Relaxed structures from a DFT study of gaseous WMe6; name: hexamethyltungsten

They can include metastable forms and fragments. An ion may have rearranged or come apart. Learned potentials proposed many of the starting structures.

The neutral form of WMe6 (6 C, 18 H and 1 W atoms, singlet), relaxed in ωB97X-D3(BJ):
25
pbc="F F F"
W 0.054 0.135 -0.059
C 1.677 1.218 0.798
H 2.618 0.659 0.669
H 1.757 2.152 0.214
H 1.568 1.48 1.86
C -1.149 1.883 -0.258
H -2.08 1.759 -0.829
H -0.516 2.626 -0.777
H -1.398 2.289 0.736
C 0.835 0.318 -2.033
H 0.029 0.188 -2.775
H 1.204 1.356 -2.116
H 1.658 -0.366 -2.286
C -1.896 -0.535 0.62
H -2.301 0.175 1.359
H -2.542 -0.491 -0.276
H -1.952 -1.548 1.036
C 0.544 -1.036 1.702
H 0.015 -1.988 1.825
H 0.293 -0.384 2.558
H 1.63 -1.227 1.736
C -0.033 -1.901 -0.805
H -0.512 -1.917 -1.798
H 1.022 -2.203 -0.939
H -0.525 -2.642 -0.164

The cation of WMe6 (6 C, 18 H and 1 W atoms, charge +1, doublet), relaxed in ωB97X-D3(BJ):
25
pbc="F F F"
W 0.59 0.8 0.28
C 2.016 2.181 0.769
H 2.961 1.619 0.617
H 2.027 3.066 0.109
H 1.975 2.491 1.827
C -1.098 1.94 0.547
H -1.918 1.293 0.908
H -1.407 2.451 -0.381
H -0.893 2.694 1.329
C 1.144 0.244 -1.618
H 0.926 -0.837 -1.726
H 0.553 0.786 -2.378
H 2.222 0.4 -1.797
C -1.832 -1.268 -0.429
H -1.794 -1.249 0.672
H -1.272 -0.4 -0.838
H -2.876 -1.078 -0.719
C 0.862 -0.738 1.616
H 0.527 -1.714 1.225
H 0.221 -0.488 2.486
H 1.909 -0.818 1.958
C -1.309 -2.581 -1.002
H -1.355 -2.584 -2.102
H -0.265 -2.781 -0.708
H -1.913 -3.429 -0.645

The anion of WMe6 (6 C, 18 H and 1 W atoms, charge -1, doublet), relaxed in ωB97X-D3(BJ):
25
pbc="F F F"
W 0 0 0
C 1.64 1.264 0.712
H 2.577 0.706 0.519
H 1.708 2.229 0.177
H 1.61 1.465 1.799
C -1.048 1.902 -0.287
H -2.035 1.798 -0.776
H -0.453 2.645 -0.848
H -1.237 2.316 0.723
C 0.834 0.413 -1.982
H -0.004 0.333 -2.703
H 1.256 1.431 -2.072
H 1.6 -0.316 -2.307
C -2.028 -0.522 0.642
H -2.498 0.233 1.299
H -2.648 -0.573 -0.276
H -2.085 -1.507 1.139
C 0.61 -1.061 1.816
H 0.148 -2.06 1.91
H 0.263 -0.449 2.673
H 1.705 -1.166 1.926
C -0.007 -1.996 -0.9
H -0.383 -2.017 -1.94
H 1.048 -2.332 -0.939
H -0.573 -2.738 -0.306
